Relaxed structures from a DFT study of these cases:
- a single Ru adatom on TiN(111), with a full layer of NH in the places of the next N
- a 2-atom Ru cluster on TiN(111), with a full layer of NH in the places of the next N
- a 3-atom Ru cluster on TiN(111), with a full layer of NH in the places of the next N
- a 4-atom Ru cluster on TiN(111), with a full layer of NH in the places of the next N
- a 5-atom Ru cluster on TiN(111), with a full layer of NH in the places of the next N
- a 6-atom Ru cluster on TiN(111), with a full layer of NH in the places of the next N

They can include metastable forms and reference structures, such as a clean host or a free molecule. Learned potentials proposed many of the starting structures, and made any amorphous part.

A slab (H12N48O12Ru6Ti48, net moment 5.6 μB), relaxed in r2SCAN+rVV10 with the first 48 atoms held:
126
Lattice="10.3475 0 0 -5.1737 8.9612 0 0 0 28.9" pbc="T T F"
O 1.725 0 2
O 6.898 0 2
O -0.862 1.494 2
O 4.311 1.494 2
O 1.725 2.987 2
O 6.898 2.987 2
O -0.862 4.481 2
O 4.311 4.481 2
O -3.449 5.974 2
O 1.725 5.974 2
O -0.862 7.468 2
O 4.311 7.468 2
Ti 3.449 0 2.95
Ti 8.623 0 2.95
Ti 0.862 1.494 2.95
Ti 6.036 1.494 2.95
Ti -1.725 2.987 2.95
Ti 3.449 2.987 2.95
Ti 0.862 4.481 2.95
Ti 6.036 4.481 2.95
Ti -1.725 5.974 2.95
Ti 3.449 5.974 2.95
Ti -4.312 7.468 2.95
Ti 0.862 7.468 2.95
N 0 0 4.17
N 5.174 0 4.17
N 2.587 1.494 4.17
N 7.761 1.494 4.17
N 0 2.987 4.17
N 5.174 2.987 4.17
N -2.587 4.481 4.17
N 2.587 4.481 4.17
N 0 5.974 4.17
N 5.174 5.974 4.17
N -2.587 7.468 4.17
N 2.587 7.468 4.17
Ti 1.725 0 5.389
Ti 6.898 0 5.389
Ti -0.862 1.494 5.389
Ti 4.311 1.494 5.389
Ti 1.725 2.987 5.389
Ti 6.898 2.987 5.389
Ti -0.862 4.481 5.389
Ti 4.311 4.481 5.389
Ti -3.449 5.974 5.389
Ti 1.725 5.974 5.389
Ti -0.862 7.468 5.389
Ti 4.311 7.468 5.389
N 3.446 0.004 6.605
N 0.861 1.491 6.611
N 6.034 1.498 6.605
N -1.718 2.991 6.611
N 3.449 2.988 6.617
N 0.867 4.479 6.614
N 6.039 4.481 6.611
N -1.723 5.97 6.603
N 3.449 5.969 6.614
N 0.862 7.468 6.601
N 6.03 7.464 6.611
N 3.452 8.958 6.603
Ti 5.174 -0.001 7.802
Ti 2.571 1.488 7.831
Ti 7.764 1.488 7.791
Ti 0.016 2.982 7.845
Ti 5.186 2.998 7.831
Ti -2.577 4.483 7.828
Ti -0.003 5.984 7.823
Ti 5.171 5.958 7.845
Ti -2.584 7.463 7.791
Ti 2.58 7.475 7.823
Ti 5.167 8.954 7.828
Ti 2.592 4.471 7.859
N 6.9 0.012 9.034
N 4.307 1.501 9.036
N 6.917 2.999 9.049
N -0.854 4.486 9.044
N 1.722 5.979 9.039
N -0.873 7.473 9.034
N 4.303 7.463 9.043
N -3.469 8.951 9.049
N -0.841 1.494 9.051
N 1.731 2.976 9.074
N 4.318 4.469 9.073
N 6.888 5.956 9.051
Ti 6.065 1.462 10.224
Ti 8.613 2.989 10.238
Ti 0.834 4.518 10.245
Ti 3.431 6.017 10.245
Ti -4.307 7.478 10.238
Ti -1.711 8.92 10.224
Ti 8.64 0.013 10.278
Ti 3.482 2.931 10.271
Ti -1.744 5.965 10.278
Ti 0.863 7.468 10.277
Ti 0.888 1.514 10.38
Ti 6.005 4.469 10.38
N 7.769 1.498 11.338
N -0.04 6.005 11.342
N -2.594 7.463 11.338
N 2.581 7.517 11.342
N 0.002 8.958 11.328
N 2.635 1.41 11.435
N 5.222 2.904 11.435
N -2.577 4.472 11.362
N 5.177 8.948 11.362
N -0.01 3.002 11.465
N 5.167 5.991 11.465
N 2.361 4.872 11.7
H 3.001 0.899 12.251
H 5.481 2.331 12.251
H -0.598 3.089 12.293
H 5.385 6.545 12.293
H 0.026 8.917 12.345
H 0.023 0.021 12.379
H 7.748 1.478 12.354
Ru 1.889 3.041 12.425
Ru 4.183 4.366 12.424
H 7.73 4.472 12.378
H 1.969 5.551 12.355
H -0.075 5.963 12.361
H -2.566 7.471 12.354
H 2.636 7.527 12.361
Ru 2.616 2.121 14.61
Ru 4.625 3.286 14.611
Ru 1.484 4.1 14.695
Ru 3.472 5.253 14.692

A slab (H12N48O12Ru6Ti48, net moment 7.7 μB), relaxed in r2SCAN+rVV10 with the first 48 atoms held:
126
Lattice="10.3475 0 0 -5.1737 8.9612 0 0 0 28.9" pbc="T T F"
O 1.725 0 2
O 6.898 0 2
O -0.862 1.494 2
O 4.311 1.494 2
O 1.725 2.987 2
O 6.898 2.987 2
O -0.862 4.481 2
O 4.311 4.481 2
O -3.449 5.974 2
O 1.725 5.974 2
O -0.862 7.468 2
O 4.311 7.468 2
Ti 3.449 0 2.95
Ti 8.623 0 2.95
Ti 0.862 1.494 2.95
Ti 6.036 1.494 2.95
Ti -1.725 2.987 2.95
Ti 3.449 2.987 2.95
Ti 0.862 4.481 2.95
Ti 6.036 4.481 2.95
Ti -1.725 5.974 2.95
Ti 3.449 5.974 2.95
Ti -4.312 7.468 2.95
Ti 0.862 7.468 2.95
N 0 0 4.17
N 5.174 0 4.17
N 2.587 1.494 4.17
N 7.761 1.494 4.17
N 0 2.987 4.17
N 5.174 2.987 4.17
N -2.587 4.481 4.17
N 2.587 4.481 4.17
N 0 5.974 4.17
N 5.174 5.974 4.17
N -2.587 7.468 4.17
N 2.587 7.468 4.17
Ti 1.725 0 5.389
Ti 6.898 0 5.389
Ti -0.862 1.494 5.389
Ti 4.311 1.494 5.389
Ti 1.725 2.987 5.389
Ti 6.898 2.987 5.389
Ti -0.862 4.481 5.389
Ti 4.311 4.481 5.389
Ti -3.449 5.974 5.389
Ti 1.725 5.974 5.389
Ti -0.862 7.468 5.389
Ti 4.311 7.468 5.389
N 0.861 1.488 6.605
N 6.04 1.497 6.604
N -1.726 2.99 6.61
N 3.454 2.989 6.603
N 0.856 4.48 6.603
N 6.04 4.485 6.616
N -1.732 5.977 6.616
N 3.449 5.971 6.611
N -4.308 7.468 6.617
N 0.859 7.465 6.604
N -1.722 8.96 6.609
N 3.454 8.957 6.606
Ti -0.006 0.009 7.837
Ti 5.19 0 7.818
Ti 2.583 1.502 7.807
Ti 7.764 1.484 7.817
Ti 0.005 2.983 7.822
Ti 5.17 2.978 7.825
Ti -2.578 4.482 7.836
Ti 2.57 4.463 7.812
Ti -0.002 5.971 7.819
Ti 5.175 5.984 7.841
Ti -2.581 7.47 7.849
Ti 2.579 7.476 7.816
N 4.307 1.482 9.04
N 1.727 2.986 9.038
N 6.893 2.988 9.04
N 4.312 4.474 9.023
N 1.738 5.97 9.033
N 4.317 7.478 9.047
N 1.728 8.96 9.041
N 9.478 1.503 9.051
N -0.864 4.499 9.058
N -3.45 5.995 9.086
N -0.864 7.448 9.051
N -3.464 8.95 9.051
Ti 3.466 0.035 10.23
Ti 0.908 1.519 10.226
Ti -1.708 2.965 10.244
Ti 3.443 5.971 10.239
Ti 0.836 7.463 10.246
Ti 6.057 1.486 10.28
Ti 3.46 2.994 10.262
Ti 0.847 4.478 10.254
Ti 6.026 4.462 10.311
Ti 3.428 8.945 10.255
Ti -1.719 5.981 10.388
Ti 6.023 7.484 10.375
N 5.187 0 11.34
N 2.602 1.503 11.344
N 5.173 2.964 11.339
N 5.076 5.902 11.32
N 7.767 1.49 11.355
N 0.012 2.981 11.356
N 2.598 4.49 11.412
N 0.018 5.97 11.366
N 2.567 7.446 11.382
N 10.314 0.053 11.516
N -2.556 4.447 11.462
N -2.503 7.514 11.457
H -0.109 0.927 12.06
H 8.035 3.901 12.287
H 2.26 7.702 12.326
H -2.236 8.051 12.283
H 5.171 0.022 12.356
H 2.596 1.521 12.361
H 7.76 1.454 12.372
H 5.122 2.984 12.364
H 0.031 3.07 12.369
H 2.33 4.187 12.353
H 0.139 5.98 12.376
Ru 6.686 6.024 12.39
Ru 3.703 6.017 12.884
Ru 5.197 7.938 13.285
H 2.548 6.108 14.148
Ru 5.392 4.728 14.194
Ru -3.721 6.81 14.81
Ru 4.148 6.666 15.207

A slab (H12N48O12Ru6Ti48, net moment 2.5 μB), relaxed in RPBE with the first 48 atoms held:
126
Lattice="10.3475 0 0 -5.1737 8.9612 0 0 0 28.9" pbc="T T F"
O 1.725 0 2
O 6.898 0 2
O -0.862 1.494 2
O 4.311 1.494 2
O 1.725 2.987 2
O 6.898 2.987 2
O -0.862 4.481 2
O 4.311 4.481 2
O -3.449 5.974 2
O 1.725 5.974 2
O -0.862 7.468 2
O 4.311 7.468 2
Ti 3.449 0 2.95
Ti 8.623 0 2.95
Ti 0.862 1.494 2.95
Ti 6.036 1.494 2.95
Ti -1.725 2.987 2.95
Ti 3.449 2.987 2.95
Ti 0.862 4.481 2.95
Ti 6.036 4.481 2.95
Ti -1.725 5.974 2.95
Ti 3.449 5.974 2.95
Ti -4.312 7.468 2.95
Ti 0.862 7.468 2.95
N 0 0 4.17
N 5.174 0 4.17
N 2.587 1.494 4.17
N 7.761 1.494 4.17
N 0 2.987 4.17
N 5.174 2.987 4.17
N -2.587 4.481 4.17
N 2.587 4.481 4.17
N 0 5.974 4.17
N 5.174 5.974 4.17
N -2.587 7.468 4.17
N 2.587 7.468 4.17
Ti 1.725 0 5.389
Ti 6.898 0 5.389
Ti -0.862 1.494 5.389
Ti 4.311 1.494 5.389
Ti 1.725 2.987 5.389
Ti 6.898 2.987 5.389
Ti -0.862 4.481 5.389
Ti 4.311 4.481 5.389
Ti -3.449 5.974 5.389
Ti 1.725 5.974 5.389
Ti -0.862 7.468 5.389
Ti 4.311 7.468 5.389
N 3.445 0.003 6.637
N 0.86 1.491 6.644
N 6.036 1.499 6.637
N -1.715 2.991 6.644
N 0.869 4.48 6.648
N 6.039 4.481 6.644
N -1.721 5.972 6.636
N 3.447 5.968 6.649
N 0.862 7.469 6.636
N 6.029 7.462 6.644
N 3.45 8.958 6.636
N 3.449 2.987 6.651
Ti 5.172 0.005 7.86
Ti 2.568 1.486 7.89
Ti 7.765 1.492 7.852
Ti 0.022 2.985 7.907
Ti 5.19 2.999 7.89
Ti -2.574 4.483 7.884
Ti 2.594 4.467 7.922
Ti -0.001 5.984 7.883
Ti 5.165 5.954 7.907
Ti -2.587 7.463 7.852
Ti 2.579 7.474 7.883
Ti 5.166 8.952 7.884
N 6.899 0.014 9.107
N -0.839 1.495 9.124
N 4.304 1.507 9.115
N 6.915 3.001 9.124
N -0.849 4.484 9.121
N 1.725 5.974 9.12
N 6.886 5.954 9.125
N -0.874 7.475 9.107
N 4.302 7.458 9.121
N -3.469 8.954 9.124
N 1.733 2.978 9.159
N 4.316 4.469 9.16
Ti 6.068 1.461 10.316
Ti 8.608 2.991 10.327
Ti -4.306 7.484 10.325
Ti -1.711 8.918 10.316
Ti 8.641 0.011 10.363
Ti 3.482 2.93 10.364
Ti 0.843 4.514 10.358
Ti -1.743 5.965 10.362
Ti 3.43 6.008 10.357
Ti 0.862 7.469 10.362
Ti 0.882 1.512 10.461
Ti 6.011 4.473 10.463
N 0.001 8.96 11.447
N 7.767 1.499 11.457
N -2.574 4.473 11.483
N -0.046 6.01 11.461
N -2.594 7.465 11.457
N 2.58 7.527 11.461
N 5.175 8.947 11.483
N 2.624 1.432 11.569
N 5.208 2.924 11.57
N 0.004 2.99 11.6
N 5.168 5.972 11.601
N 2.349 4.896 11.878
H 2.984 0.901 12.377
H 5.483 2.343 12.378
H -0.598 3.068 12.423
H 5.4 6.54 12.419
H 0.018 0.025 12.504
H 7.763 1.473 12.479
H 7.735 4.479 12.504
H 1.951 5.589 12.52
H -0.092 5.983 12.483
H -2.569 7.455 12.479
H 2.626 7.551 12.483
H 0.027 8.911 12.468
Ru 1.903 3.054 12.649
Ru 4.167 4.362 12.648
Ru 2.631 2.104 14.866
Ru 4.623 3.236 14.862
Ru 1.512 4.097 14.959
Ru 3.48 5.215 14.961

A slab (H12N48O12Ru6Ti48, net moment 2.7 μB), relaxed in PBEsol with the first 48 atoms held:
126
Lattice="10.3475 0 0 -5.1737 8.9612 0 0 0 28.9" pbc="T T F"
O 1.725 0 2
O 6.898 0 2
O -0.862 1.494 2
O 4.311 1.494 2
O 1.725 2.987 2
O 6.898 2.987 2
O -0.862 4.481 2
O 4.311 4.481 2
O -3.449 5.974 2
O 1.725 5.974 2
O -0.862 7.468 2
O 4.311 7.468 2
Ti 3.449 0 2.95
Ti 8.623 0 2.95
Ti 0.862 1.494 2.95
Ti 6.036 1.494 2.95
Ti -1.725 2.987 2.95
Ti 3.449 2.987 2.95
Ti 0.862 4.481 2.95
Ti 6.036 4.481 2.95
Ti -1.725 5.974 2.95
Ti 3.449 5.974 2.95
Ti -4.312 7.468 2.95
Ti 0.862 7.468 2.95
N 0 0 4.17
N 5.174 0 4.17
N 2.587 1.494 4.17
N 7.761 1.494 4.17
N 0 2.987 4.17
N 5.174 2.987 4.17
N -2.587 4.481 4.17
N 2.587 4.481 4.17
N 0 5.974 4.17
N 5.174 5.974 4.17
N -2.587 7.468 4.17
N 2.587 7.468 4.17
Ti 1.725 0 5.389
Ti 6.898 0 5.389
Ti -0.862 1.494 5.389
Ti 4.311 1.494 5.389
Ti 1.725 2.987 5.389
Ti 6.898 2.987 5.389
Ti -0.862 4.481 5.389
Ti 4.311 4.481 5.389
Ti -3.449 5.974 5.389
Ti 1.725 5.974 5.389
Ti -0.862 7.468 5.389
Ti 4.311 7.468 5.389
N 3.446 0.002 6.592
N 0.859 1.491 6.598
N 6.035 1.497 6.592
N -1.718 2.991 6.598
N 3.449 2.987 6.602
N 0.867 4.48 6.601
N 6.04 4.482 6.598
N -1.723 5.971 6.592
N 3.448 5.97 6.601
N 0.862 7.469 6.59
N 6.03 7.464 6.598
N 3.45 8.959 6.591
Ti 5.173 0.002 7.789
Ti 2.568 1.484 7.806
Ti 7.765 1.491 7.778
Ti 0.017 2.983 7.824
Ti 5.188 3 7.805
Ti -2.576 4.484 7.809
Ti 2.593 4.471 7.835
Ti -0.002 5.984 7.806
Ti 5.17 5.958 7.825
Ti -2.586 7.461 7.778
Ti 2.579 7.477 7.804
Ti 5.165 8.953 7.809
N 6.9 0.012 9.007
N -0.841 1.494 9.021
N 4.308 1.499 9
N 1.731 2.978 9.035
N 6.918 3.001 9.018
N -0.853 4.486 9.014
N 4.316 4.471 9.035
N 1.721 5.981 9.008
N 6.888 5.955 9.022
N -0.873 7.473 9.007
N 4.303 7.463 9.014
N -3.471 8.951 9.018
Ti 8.637 0.012 10.233
Ti 6.066 1.465 10.186
Ti 3.487 2.924 10.196
Ti 8.616 2.991 10.2
Ti 0.838 4.518 10.205
Ti -1.742 5.968 10.233
Ti 3.429 6.015 10.2
Ti -4.308 7.479 10.198
Ti 0.86 7.472 10.237
Ti -1.715 8.922 10.186
Ti 0.882 1.51 10.319
Ti 6.012 4.47 10.319
N 5.172 0.003 11.291
N 7.766 1.498 11.3
N -2.575 4.47 11.323
N -0.036 6.002 11.305
N -2.595 7.466 11.301
N 2.582 7.512 11.303
N 5.177 8.945 11.323
N 2.635 1.433 11.386
N 5.205 2.914 11.391
N 0.004 2.995 11.432
N 5.16 5.972 11.43
N 2.355 4.888 11.67
H 3.009 0.934 12.228
H 5.444 2.329 12.226
H -0.618 3.106 12.246
H 5.377 6.57 12.241
H 0.033 0.054 12.346
H 7.739 1.481 12.325
H 7.704 4.478 12.346
H 1.957 5.579 12.33
H -0.062 5.944 12.333
H -2.56 7.478 12.326
H 2.648 7.505 12.331
H 0.011 8.937 12.318
Ru 1.897 3.05 12.369
Ru 4.171 4.358 12.376
Ru 2.665 2.062 14.521
Ru 4.607 3.189 14.52
Ru 1.545 4.026 14.65
Ru 3.466 5.14 14.655
